Relaxed structures from a DFT study of N on O's site in amorphous In-Ga-Zn oxide (In:Ga:Zn = 3:2:1)

They can include metastable forms and reference structures, such as a clean host or a free molecule. Learned potentials proposed many of the starting structures, and made any amorphous part.

A periodic cell (Ga24In36NO101Zn12, charge +1), relaxed in r2SCAN:
174
Lattice="13.0718 0 0 0 13.0718 0 0 0 13.0718" pbc="T T T"
In 1.214 6.525 0.005
O 8.98 1.528 0.24
O 3.607 2.735 0.291
O 2.258 10.587 0.339
In 2.248 12.692 0.263
In 12.613 2.647 0.421
O 9.451 6.602 0.376
O 4.443 13.045 0.373
O 10.982 3.861 0.474
Ga 11.06 5.688 0.542
Ga 5.914 8.941 0.467
Zn 9.677 8.5 0.618
O 7.791 9.208 0.659
Zn 9.142 3.388 0.773
O 6.516 6.063 0.878
Ga 4.889 1.663 1.076
O 11.709 0.909 1.224
Ga 2.339 3.709 1.23
Ga 1.096 9.422 1.181
O 2.983 5.513 1.286
Ga 5.516 11.858 1.371
O 7.283 12.308 1.433
O 1.04 7.662 1.735
O 12.699 10.577 1.677
O 1.841 0.179 2.232
O 0.609 3.226 2.177
O 11.592 6.008 2.262
O 5.625 8.858 2.292
O 8.563 3.965 2.547
O 9.83 9.019 2.537
O 4.325 11.274 2.572
O 5.322 1.289 2.796
In 7.157 5.483 2.761
Ga 11.416 0.693 3.026
O 3.024 3.411 3.017
In 7.656 9.102 3.023
O 2.021 9.793 3.003
O 10.31 12.314 3.066
Zn 8.325 12.68 3.062
Ga 3.994 9.339 3.177
In 11.233 10.391 3.207
In 12.625 4.621 3.446
In 3.39 5.602 3.447
O 8.318 7.016 3.44
In 1.16 11.663 3.373
In 1.501 1.863 3.641
O 11.09 2.475 3.585
In 10.519 7.178 3.681
O 3.341 7.641 3.676
Ga 9.306 2.927 3.825
O 5.451 4.943 3.766
In 1.17 7.925 3.869
O 7.702 11.044 3.913
O 8.353 1.349 4.034
O 12.934 0.543 4.113
O 12.154 8.54 4.084
In 4.617 2.614 4.173
O 1.271 5.794 4.158
In 4.271 12.253 4.348
O 3.156 1.1 4.726
O 12.605 11.15 4.65
O 11.318 5.465 4.846
O 4.392 10.078 4.848
O 0.403 3.277 5.045
O 7.263 8.83 5.158
O 2.288 11.687 5.258
O 3.394 4.696 5.522
Zn 8.062 7.157 5.551
O 9.678 3.149 5.715
Ga 7.95 10.53 5.673
In 11.727 2.439 5.812
O 9.915 7.49 5.827
Zn 12.532 9.542 5.862
Zn 2.734 9.857 5.943
Ga 12.631 12.634 5.872
N 4.384 3.614 6.012
In 5.592 5.349 6.05
O 7.625 5.355 5.958
O 1.261 8.642 6.042
O 10.866 0.467 6.118
In 8.684 1.235 6.08
In 1.376 4.882 6.105
Zn 5.517 9.108 6.062
O 4.965 12.844 6.223
O 5.022 7.277 6.313
O 9.675 10.267 6.257
O 8.009 12.408 6.438
Ga 11.346 6.397 6.456
In 2.771 0.14 6.667
O 0.705 0.768 6.726
O 12.96 5.753 7.207
O 11.917 8.204 7.207
O 12.261 11.276 7.168
In 8.778 4.343 7.319
O 6.643 10.402 7.26
Ga 6.296 12.23 7.285
In 10.096 11.939 7.403
O 7.786 2.469 7.499
O 3.855 9.298 7.507
In 9.969 8.725 7.723
O 11.948 2.698 7.927
O 1.951 4.044 7.932
O 10.363 5.568 7.864
Ga 4.154 7.362 7.937
In 0.675 7.859 8.124
O 3.044 1.531 8.196
In 3.978 3.428 8.165
O 4.842 5.435 8.213
In 0.918 2.225 8.309
O 2.458 6.849 8.415
O 8.082 8.064 8.356
O 2.858 11.992 8.479
O 6.585 0.048 8.841
O 9.41 0.228 8.843
Ga 3.67 10.411 8.945
Ga 6.908 1.842 8.992
In 11.934 4.777 9.043
O 10.435 10.514 9.002
Ga 12.262 11.042 9.022
O 8.032 4.952 9.296
In 6.719 9.338 9.274
O 5.649 3.09 9.367
In 10.876 1.513 9.514
O 5.225 7.761 9.491
O 12.235 12.823 9.536
Zn 8.875 6.785 9.681
O 0.09 9.597 9.681
Ga 2.971 0.325 9.759
In 1.889 5.367 9.847
In 6.107 5.777 9.842
O 0.034 6.535 9.76
O 5.272 10.78 9.802
O 10.404 3.52 9.941
O 10.418 7.876 9.88
Zn 8.092 12.301 9.898
O 1.313 1.2 10.122
O 0.358 3.712 10.097
O 2.792 9.334 10.123
O 7.982 2.098 10.536
O 2.994 3.564 10.462
O 4.491 0.924 10.644
Ga 8.745 3.803 10.604
O 8.044 10.43 10.638
Zn 9.782 9.608 10.657
Zn 3.791 7.989 10.95
O 7.49 6.939 11.095
In 12.165 7.937 11.114
Ga 13.056 0.279 11.177
Ga 1.519 2.833 11.34
O 2.795 12.123 11.256
In 4.782 2.892 11.367
In 1.521 10.311 11.377
In 5.035 12.127 11.418
O 11.48 1.289 11.606
O 5.415 4.874 11.553
O 2.724 6.386 11.573
O 7.172 12.75 11.626
O 0.066 11.743 12.029
Ga 7.536 1.367 12.225
O 8.381 4.324 12.293
O 10.813 9.25 12.295
O 12.296 6.285 12.436
O 0.683 8.644 12.382
O 1.022 1.367 12.558
Ga 7.851 6.061 12.65
O 4.769 7.941 12.607
O 1.157 4.05 12.81
In 7.994 11.162 12.827
O 10.003 11.842 12.788
O 6.148 2.267 12.926
O 5.705 10.708 12.929
Ga 10.462 0.51 12.999
In 4.533 5.934 13.032
Zn 11.717 10.843 13.03

A periodic cell (Ga24In36NO101Zn12, charge +1), relaxed in HSE06:
174
Lattice="13.0718 0 0 0 13.0718 0 0 0 13.0718" pbc="T T T"
In 1.224 6.569 0.005
O 8.975 1.532 0.206
O 3.599 2.741 0.283
O 2.221 10.625 0.344
In 2.265 12.718 0.275
In 12.62 2.637 0.446
O 9.461 6.59 0.365
O 4.444 13.067 0.396
O 11.001 3.861 0.474
Ga 11.075 5.686 0.542
Ga 5.912 8.964 0.477
Zn 9.662 8.491 0.619
O 7.785 9.229 0.662
Zn 9.159 3.384 0.769
O 6.528 6.009 0.874
Ga 4.901 1.7 1.062
O 11.684 0.918 1.218
Ga 2.339 3.715 1.225
Ga 1.081 9.445 1.183
O 2.997 5.51 1.28
Ga 5.517 11.88 1.383
O 7.285 12.299 1.448
O 1.05 7.685 1.729
O 12.678 10.57 1.661
O 1.815 0.172 2.238
O 0.604 3.228 2.191
O 11.589 6.006 2.265
O 5.632 8.872 2.3
O 9.833 9.009 2.548
O 8.551 3.943 2.552
O 4.354 11.292 2.606
O 5.362 1.388 2.775
In 7.161 5.47 2.76
Ga 11.42 0.681 3.024
O 3.011 3.416 3.017
In 7.661 9.092 3.037
O 2.025 9.805 3.003
O 10.328 12.296 3.069
Zn 8.338 12.655 3.079
Ga 3.996 9.333 3.183
In 11.245 10.383 3.195
In 12.639 4.641 3.444
In 3.388 5.605 3.443
O 8.321 7.003 3.433
In 1.177 11.664 3.394
In 1.495 1.86 3.642
O 11.069 2.446 3.594
In 10.531 7.183 3.682
O 3.329 7.639 3.65
Ga 9.291 2.9 3.826
O 5.449 4.997 3.773
In 1.175 7.928 3.862
O 7.729 11.014 3.928
O 12.932 0.551 4.119
O 8.35 1.327 4.058
O 12.163 8.546 4.073
In 4.588 2.612 4.176
O 1.272 5.799 4.154
In 4.26 12.21 4.394
O 12.614 11.156 4.638
O 3.155 1.085 4.717
O 11.338 5.482 4.835
O 4.381 10.053 4.858
O 0.383 3.277 5.039
O 7.262 8.816 5.165
O 2.296 11.68 5.278
O 3.37 4.688 5.506
Zn 8.084 7.146 5.538
O 9.672 3.143 5.712
Ga 7.952 10.513 5.69
In 11.712 2.438 5.8
O 9.927 7.49 5.824
Zn 12.541 9.538 5.857
Ga 12.632 12.636 5.873
N 4.358 3.656 5.982
In 5.581 5.369 6.04
O 7.603 5.367 5.997
O 1.258 8.626 6.034
Zn 2.733 9.837 5.969
O 10.869 0.466 6.133
In 8.692 1.224 6.091
In 1.36 4.866 6.092
Zn 5.518 9.09 6.071
O 4.96 12.833 6.231
O 4.977 7.273 6.323
O 9.663 10.26 6.298
O 8.014 12.404 6.441
Ga 11.35 6.393 6.453
In 2.771 0.141 6.678
O 0.72 0.756 6.727
O 12.972 5.758 7.199
O 11.917 8.194 7.205
O 12.26 11.272 7.156
In 8.772 4.338 7.314
O 6.635 10.404 7.256
Ga 6.305 12.232 7.281
In 10.111 11.93 7.414
O 7.799 2.465 7.495
O 3.847 9.301 7.538
In 9.986 8.723 7.739
O 10.379 5.529 7.837
O 11.968 2.683 7.909
O 1.948 4.043 7.919
Ga 4.146 7.363 7.961
In 3.969 3.442 8.129
In 0.66 7.833 8.124
O 3.044 1.541 8.189
O 4.847 5.44 8.216
In 0.928 2.222 8.303
O 8.099 8.102 8.382
O 2.454 6.871 8.474
O 2.876 12.005 8.492
O 6.594 0.059 8.825
O 9.429 0.212 8.845
Ga 6.895 1.852 8.975
In 11.937 4.757 9.024
Ga 3.68 10.424 8.966
O 10.466 10.511 9.006
Ga 12.288 11.036 9.013
O 5.617 3.077 9.338
O 8.035 4.953 9.29
In 6.72 9.356 9.279
In 10.893 1.497 9.49
O 5.24 7.765 9.497
O 12.261 12.828 9.497
O 0.12 9.582 9.647
Zn 8.86 6.805 9.698
Ga 2.973 0.338 9.765
In 6.109 5.774 9.841
O 0.016 6.518 9.757
O 5.288 10.8 9.809
O 10.405 3.496 9.909
In 1.875 5.366 9.863
O 10.427 7.871 9.88
Zn 8.082 12.314 9.904
O 1.314 1.211 10.12
O 0.357 3.717 10.085
O 2.839 9.38 10.188
O 7.961 2.107 10.515
O 2.97 3.57 10.469
O 4.491 0.924 10.648
Ga 8.755 3.792 10.582
O 8.046 10.437 10.64
Zn 9.787 9.614 10.651
Zn 3.803 7.983 10.965
O 7.484 6.911 11.106
In 12.166 7.931 11.111
Ga 13.052 0.269 11.16
Ga 1.499 2.83 11.339
In 4.761 2.9 11.341
O 2.793 12.148 11.277
In 1.519 10.325 11.386
In 5.027 12.135 11.428
O 5.382 4.88 11.532
O 11.468 1.258 11.577
O 2.711 6.392 11.585
O 7.161 12.756 11.635
O 0.02 11.707 11.952
Ga 7.527 1.384 12.202
O 8.407 4.311 12.273
O 10.804 9.233 12.29
O 0.676 8.66 12.375
O 12.318 6.304 12.455
O 1 1.344 12.552
O 4.789 7.931 12.629
Ga 7.862 6.034 12.651
O 1.142 4.018 12.818
In 7.985 11.178 12.835
O 9.988 11.844 12.798
O 6.133 2.28 12.883
O 5.69 10.727 12.943
Ga 10.455 0.511 12.98
In 4.547 5.931 13.036
Zn 11.703 10.833 13.009

A periodic cell (Ga24In36NO101Zn12, net moment 1 μB), relaxed in r2SCAN:
174
Lattice="13.0718 0 0 0 13.0718 0 0 0 13.0718" pbc="T T T"
In 2.209 12.668 0.229
O 9.002 1.515 0.334
O 3.606 2.692 0.315
O 2.262 10.567 0.297
O 4.425 12.984 0.341
In 12.622 2.651 0.417
O 10.998 3.877 0.445
O 9.475 6.635 0.358
Ga 11.075 5.705 0.534
Ga 5.93 8.902 0.46
Zn 9.71 8.53 0.614
O 7.803 9.187 0.663
Zn 9.159 3.407 0.757
O 6.528 6.132 0.878
Ga 4.82 1.563 1.145
O 11.741 0.908 1.238
Ga 2.343 3.714 1.23
Ga 1.103 9.421 1.162
O 2.992 5.518 1.293
Ga 5.513 11.8 1.337
O 7.273 12.294 1.395
O 1.024 7.662 1.717
O 12.697 10.566 1.654
O 1.94 0.2 2.215
O 0.594 3.25 2.179
O 11.572 6.009 2.268
O 5.628 8.837 2.283
O 8.585 3.999 2.513
O 9.832 9.023 2.544
O 4.322 11.242 2.546
In 7.159 5.485 2.755
O 5.13 1.121 2.882
Ga 11.438 0.67 3.047
O 3.021 3.394 2.989
In 7.652 9.089 3.032
O 2.01 9.796 2.98
O 10.323 12.294 3.041
Zn 8.339 12.659 3.03
Ga 3.999 9.358 3.176
In 11.258 10.38 3.219
In 1.183 11.692 3.336
In 12.592 4.62 3.476
In 3.375 5.602 3.495
O 8.3 7.014 3.47
O 11.064 2.446 3.591
In 1.485 1.899 3.666
O 5.452 4.896 3.72
In 10.488 7.177 3.693
O 3.331 7.655 3.67
Ga 9.269 2.875 3.761
In 1.16 7.926 3.85
O 8.25 1.348 3.879
O 7.646 11.056 3.878
O 13.003 0.5 4.049
O 1.231 5.792 4.131
O 12.146 8.525 4.106
In 4.594 2.706 4.23
In 4.297 12.427 4.214
O 12.656 11.142 4.626
O 3.13 1.262 4.832
O 4.433 10.093 4.831
O 11.247 5.455 4.853
O 0.307 3.266 5.089
O 7.269 8.851 5.166
O 2.373 11.739 5.164
O 3.479 4.607 5.453
O 9.453 3.135 5.632
Zn 8.003 7.159 5.626
Ga 7.879 10.594 5.646
In 11.516 2.485 5.826
O 9.883 7.514 5.845
In 7.71 1.614 5.884
N 5.939 2.884 5.858
Zn 12.575 9.579 5.879
Zn 2.776 9.897 5.88
Ga 12.688 12.627 5.879
In 5.464 5.148 6.049
O 1.303 8.67 6.029
Zn 5.502 9.046 6.018
O 11.04 0.45 6.075
In 1.484 4.83 6.06
O 7.515 5.407 6.088
O 9.617 10.41 6.211
O 4.988 12.854 6.168
O 5.084 7.185 6.324
Ga 11.349 6.411 6.448
O 7.92 12.628 6.361
In 2.848 0.115 6.655
O 0.811 0.691 6.754
O 13.027 5.77 7.128
O 12.316 11.235 7.136
O 11.913 8.207 7.191
In 8.756 4.357 7.323
O 6.669 10.45 7.251
In 9.953 12.174 7.265
Ga 6.285 12.261 7.296
O 3.889 9.273 7.477
In 9.961 8.836 7.644
O 8.159 2.41 7.814
O 10.403 5.521 7.828
O 11.927 2.706 7.932
O 1.991 3.985 7.915
Ga 4.172 7.343 7.896
In 0.695 7.765 8.007
O 3.136 1.522 8.185
In 0.906 2.186 8.236
O 4.847 5.29 8.192
O 8.102 8.093 8.324
In 3.975 3.386 8.422
O 2.493 6.801 8.386
O 2.932 11.985 8.459
O 6.568 0.05 8.879
Ga 3.675 10.375 8.924
O 10.353 10.58 8.911
O 9.42 0.16 8.977
In 11.946 4.763 9.03
Ga 12.174 11.089 8.967
Ga 7.023 1.818 9.114
O 8.075 4.981 9.337
In 6.724 9.31 9.264
In 10.817 1.539 9.525
O 5.744 3.066 9.485
O 5.225 7.684 9.461
O 12.229 12.867 9.519
O 0.039 6.55 9.712
Zn 8.88 6.831 9.674
Ga 2.988 0.314 9.751
In 6.124 5.719 9.844
O 10.43 7.906 9.845
O 13.07 9.694 9.758
O 5.268 10.719 9.814
In 1.879 5.379 9.853
Zn 8.088 12.245 9.93
O 10.455 3.552 10.029
O 1.335 1.218 10.079
O 0.401 3.744 10.086
O 2.756 9.301 10.074
O 3.05 3.567 10.484
Ga 8.774 3.815 10.643
Zn 9.815 9.645 10.598
O 4.477 0.927 10.684
O 8.041 2.091 10.685
O 8.035 10.389 10.66
Zn 3.784 7.986 10.925
Ga 13.048 0.304 11.147
O 7.475 6.967 11.085
In 12.173 7.966 11.073
O 2.791 12.098 11.214
Ga 1.536 2.834 11.319
In 1.483 10.314 11.33
In 5.033 12.104 11.408
In 4.827 2.86 11.482
O 11.479 1.304 11.62
O 5.413 4.865 11.582
O 2.722 6.383 11.559
O 7.16 12.737 11.643
O 0.11 11.815 12.087
Ga 7.545 1.316 12.343
O 8.367 4.363 12.316
O 10.816 9.281 12.269
O 12.297 6.3 12.407
O 0.695 8.633 12.359
O 1.031 1.388 12.521
Ga 7.865 6.112 12.648
O 4.762 7.943 12.58
O 1.181 4.055 12.797
In 8.004 11.13 12.817
O 10.005 11.855 12.778
O 5.715 10.663 12.9
Ga 10.483 0.514 13.022
In 4.538 5.951 13.049
Zn 11.728 10.864 13.013
O 6.148 2.203 13.061
In 1.211 6.526 13.066

A periodic cell (Ga24In36NO101Zn12, net moment 1 μB), relaxed in HSE06:
174
Lattice="13.0718 0 0 0 13.0718 0 0 0 13.0718" pbc="T T T"
In 2.174 12.663 0.231
O 8.992 1.528 0.305
O 3.59 2.693 0.312
O 9.489 6.636 0.346
O 2.258 10.572 0.304
In 12.623 2.661 0.442
O 11.013 3.89 0.43
O 4.402 12.981 0.357
Ga 11.095 5.718 0.509
Ga 5.934 8.927 0.464
Zn 9.705 8.536 0.593
O 7.804 9.213 0.657
Zn 9.177 3.412 0.759
O 6.549 6.088 0.884
Ga 4.799 1.565 1.139
O 11.716 0.93 1.238
Ga 2.348 3.731 1.23
Ga 1.103 9.424 1.163
O 3.035 5.512 1.301
Ga 5.507 11.811 1.343
O 7.269 12.281 1.411
O 12.692 10.55 1.649
O 1.045 7.662 1.712
O 1.904 0.174 2.215
O 0.587 3.251 2.19
O 11.594 6.011 2.244
O 5.643 8.85 2.283
O 8.591 3.977 2.529
O 9.841 9.011 2.541
O 4.35 11.247 2.578
In 7.173 5.465 2.76
O 5.099 1.135 2.877
Ga 11.448 0.642 3.043
O 3.003 3.389 2.99
In 7.663 9.076 3.031
O 2.016 9.794 2.982
O 10.34 12.268 3.04
Zn 8.352 12.636 3.047
Ga 4.008 9.356 3.183
In 11.274 10.362 3.207
In 1.188 11.674 3.359
In 12.607 4.64 3.47
In 3.397 5.602 3.492
O 8.313 7.002 3.456
In 1.467 1.879 3.649
O 11.051 2.393 3.618
O 3.337 7.646 3.64
O 5.463 4.912 3.72
In 10.506 7.182 3.663
Ga 9.272 2.851 3.776
In 1.18 7.909 3.83
O 8.246 1.334 3.893
O 7.682 11.021 3.891
O 13 0.485 4.061
O 1.249 5.777 4.122
O 12.165 8.515 4.088
In 4.56 2.704 4.226
In 4.273 12.443 4.216
O 12.653 11.13 4.621
O 3.107 1.255 4.823
O 11.242 5.477 4.809
O 4.426 10.069 4.84
O 0.282 3.249 5.066
O 7.265 8.825 5.162
O 2.378 11.734 5.178
O 3.489 4.591 5.439
O 9.468 3.111 5.648
Zn 8.038 7.142 5.601
Ga 7.876 10.553 5.654
In 11.521 2.428 5.826
N 5.943 2.903 5.797
O 9.901 7.531 5.843
In 7.686 1.627 5.875
Zn 12.613 9.554 5.874
Zn 2.783 9.883 5.896
Ga 12.709 12.581 5.915
In 1.493 4.757 6.02
O 1.33 8.614 5.992
Zn 5.496 9.011 6.008
O 11.068 0.398 6.146
In 5.47 5.14 6.051
O 7.515 5.415 6.114
O 9.604 10.424 6.247
O 4.974 12.856 6.154
O 5.053 7.164 6.33
Ga 11.336 6.396 6.42
O 7.902 12.654 6.361
In 2.851 0.118 6.663
O 0.823 0.69 6.751
O 13.037 5.736 7.053
O 11.932 8.181 7.188
O 6.659 10.461 7.235
O 12.494 11.168 7.154
In 8.751 4.35 7.324
In 9.875 12.195 7.284
Ga 6.272 12.268 7.278
O 3.88 9.264 7.504
In 9.992 8.842 7.652
O 8.089 2.432 7.795
O 10.427 5.475 7.79
O 11.947 2.686 7.927
O 1.966 3.966 7.898
Ga 4.183 7.335 7.917
In 0.718 7.62 7.877
O 3.138 1.531 8.188
In 0.912 2.165 8.234
O 4.863 5.277 8.194
O 8.118 8.148 8.343
O 2.514 6.783 8.43
In 3.932 3.413 8.456
O 2.962 12 8.468
O 6.553 0.06 8.858
Ga 3.673 10.379 8.942
O 10.376 10.618 8.87
O 9.405 0.184 8.994
In 11.944 4.736 9.011
Ga 12.195 11.114 8.958
Ga 6.981 1.83 9.109
O 8.078 4.996 9.335
In 6.724 9.338 9.264
In 10.834 1.528 9.521
O 5.699 3.062 9.492
O 5.243 7.685 9.467
O 12.239 12.891 9.517
O 0.019 6.55 9.658
Zn 8.86 6.878 9.694
Ga 2.989 0.327 9.759
O 10.434 7.937 9.827
O 5.271 10.726 9.827
In 1.85 5.405 9.9
In 6.126 5.715 9.853
O 13.01 9.788 9.902
Zn 8.053 12.279 9.944
O 10.439 3.532 9.989
O 1.337 1.238 10.086
O 0.394 3.78 10.102
O 2.766 9.335 10.117
O 3.027 3.59 10.497
Ga 8.77 3.811 10.625
Zn 9.838 9.691 10.577
O 4.47 0.931 10.7
O 7.997 2.109 10.674
O 8.044 10.415 10.655
Zn 3.789 7.997 10.939
In 12.188 8.001 11.04
O 7.471 6.945 11.1
Ga 13.046 0.324 11.153
O 2.781 12.116 11.226
Ga 1.515 2.859 11.331
In 1.474 10.332 11.355
In 5.009 12.109 11.424
In 4.803 2.867 11.487
O 11.465 1.3 11.608
O 5.382 4.871 11.576
O 2.706 6.404 11.576
O 7.137 12.75 11.661
O 0.136 11.872 12.14
Ga 7.526 1.339 12.333
O 8.39 4.357 12.303
O 10.815 9.295 12.255
O 12.303 6.331 12.378
O 0.694 8.641 12.37
O 1.011 1.425 12.522
O 4.793 7.936 12.588
Ga 7.88 6.094 12.654
O 1.174 4.079 12.819
In 8 11.153 12.821
O 9.998 11.868 12.784
O 5.705 10.679 12.906
Ga 10.474 0.527 13.012
Zn 11.732 10.873 12.999
O 6.122 2.205 13.056
In 4.562 5.959 13.064
In 1.201 6.555 13.06

A periodic cell (Ga24In36NO101Zn12, charge -1), relaxed in r2SCAN:
174
Lattice="13.0718 0 0 0 13.0718 0 0 0 13.0718" pbc="T T T"
In 2.193 12.659 0.242
O 8.985 1.526 0.346
O 3.564 2.682 0.321
O 2.258 10.552 0.305
In 12.601 2.65 0.433
O 10.988 3.886 0.447
O 9.466 6.651 0.357
O 4.411 12.994 0.369
Ga 11.068 5.718 0.519
Ga 5.926 8.895 0.457
Zn 9.71 8.545 0.597
O 7.8 9.197 0.661
Zn 9.157 3.415 0.793
O 6.534 6.16 0.852
Ga 1.094 9.395 1.15
Ga 4.792 1.589 1.163
Ga 2.327 3.711 1.243
O 11.72 0.904 1.251
O 3.013 5.502 1.275
Ga 5.502 11.814 1.355
O 7.26 12.318 1.424
O 1.027 7.627 1.684
O 12.683 10.552 1.658
O 1.906 0.177 2.229
O 0.568 3.237 2.193
O 11.558 6.01 2.259
O 5.629 8.854 2.281
O 9.821 9.043 2.533
O 8.595 3.994 2.553
O 4.302 11.248 2.552
In 7.181 5.505 2.722
O 5.093 1.161 2.916
O 2.995 3.385 3.011
In 7.648 9.11 3.032
O 1.99 9.784 2.971
Ga 11.417 0.662 3.059
O 10.271 12.312 3.066
Zn 8.286 12.72 3.09
Ga 3.99 9.363 3.168
In 11.232 10.395 3.223
In 1.144 11.668 3.343
In 12.577 4.626 3.48
In 3.389 5.61 3.457
O 8.304 7.039 3.464
O 11.015 2.411 3.621
O 3.33 7.658 3.635
In 1.454 1.882 3.668
O 5.472 4.911 3.671
In 10.487 7.192 3.685
Ga 9.232 2.875 3.844
In 1.156 7.901 3.816
O 7.615 11.085 3.884
O 8.12 1.408 3.969
O 12.971 0.49 4.074
O 1.221 5.781 4.102
O 12.15 8.528 4.089
In 4.241 12.435 4.219
In 4.535 2.713 4.321
O 12.611 11.136 4.631
O 3.073 1.219 4.846
O 4.423 10.089 4.824
O 11.246 5.497 4.851
O 0.29 3.266 5.08
O 7.29 8.88 5.165
O 2.325 11.696 5.179
O 3.488 4.699 5.41
Ga 7.862 10.627 5.648
O 9.497 3.145 5.682
Zn 8.029 7.202 5.653
O 9.912 7.571 5.847
In 7.425 1.72 5.927
In 11.534 2.435 5.853
In 5.562 5.165 5.942
Zn 12.631 9.553 5.871
Zn 2.78 9.857 5.883
Ga 12.697 12.582 5.939
In 1.508 4.814 6.035
O 1.331 8.599 5.994
Zn 5.513 9.071 6.019
N 5.638 2.92 6.115
O 7.612 5.429 6.067
O 11.058 0.4 6.165
O 9.606 10.494 6.22
O 4.925 12.787 6.188
O 5.162 7.194 6.269
O 7.835 12.699 6.357
Ga 11.357 6.427 6.454
In 2.795 0.059 6.684
O 0.789 0.721 6.77
O 13.049 5.737 7.114
O 11.949 8.197 7.206
O 12.575 11.147 7.162
In 8.8 4.354 7.332
O 6.678 10.459 7.264
Ga 6.24 12.256 7.321
In 9.794 12.271 7.294
O 3.913 9.238 7.466
In 9.992 8.886 7.625
O 8.136 2.418 7.808
O 2.166 3.937 7.84
O 11.967 2.71 7.943
In 4.269 3.212 7.883
O 10.431 5.549 7.851
Ga 4.25 7.26 7.852
In 0.742 7.684 7.962
O 4.888 5.299 8.136
O 3.14 1.474 8.2
In 0.986 2.224 8.266
O 2.551 6.774 8.342
O 8.131 8.119 8.297
O 2.926 11.944 8.491
O 6.565 0.045 8.897
Ga 3.681 10.331 8.918
O 10.359 10.639 8.868
Ga 12.191 11.11 8.947
O 9.385 0.217 9.048
In 11.984 4.777 9.042
Ga 7.029 1.821 9.133
O 8.106 4.973 9.337
In 6.737 9.285 9.281
O 5.713 3.051 9.433
O 5.247 7.663 9.445
In 10.864 1.553 9.519
O 12.212 12.874 9.536
Zn 8.899 6.842 9.638
O 0.117 6.531 9.705
Ga 2.997 0.308 9.762
In 2.037 5.279 9.752
In 6.125 5.658 9.802
O 10.443 7.943 9.82
O 5.268 10.686 9.829
O 13.017 9.753 9.86
O 10.476 3.56 10.033
O 0.453 3.723 10.025
Zn 8.063 12.252 9.967
O 1.339 1.191 10.102
O 2.735 9.278 10.064
O 3.025 3.538 10.554
Zn 9.844 9.681 10.579
O 4.501 0.889 10.687
O 8.012 2.118 10.713
Ga 8.796 3.818 10.659
O 8.049 10.394 10.669
Zn 3.787 7.959 10.888
O 7.488 6.964 11.045
In 12.198 7.976 11.034
Ga 13.051 0.309 11.159
O 2.795 12.09 11.238
In 1.487 10.316 11.337
Ga 1.534 2.844 11.357
In 4.8 2.852 11.41
In 5.022 12.081 11.427
O 2.756 6.35 11.527
O 11.478 1.314 11.635
O 5.463 4.841 11.574
O 7.152 12.744 11.676
O 0.131 11.844 12.133
O 8.395 4.375 12.331
O 10.824 9.292 12.259
Ga 7.515 1.337 12.365
O 12.271 6.308 12.372
O 0.713 8.613 12.35
O 1.016 1.409 12.545
Ga 7.865 6.125 12.618
O 4.768 7.943 12.557
O 1.136 4.084 12.827
In 8.001 11.146 12.845
O 10.002 11.862 12.787
O 5.712 10.669 12.922
Ga 10.467 0.526 13.025
In 4.538 5.937 13.004
In 1.208 6.495 13.007
Zn 11.733 10.871 13.006
O 6.106 2.221 13.057
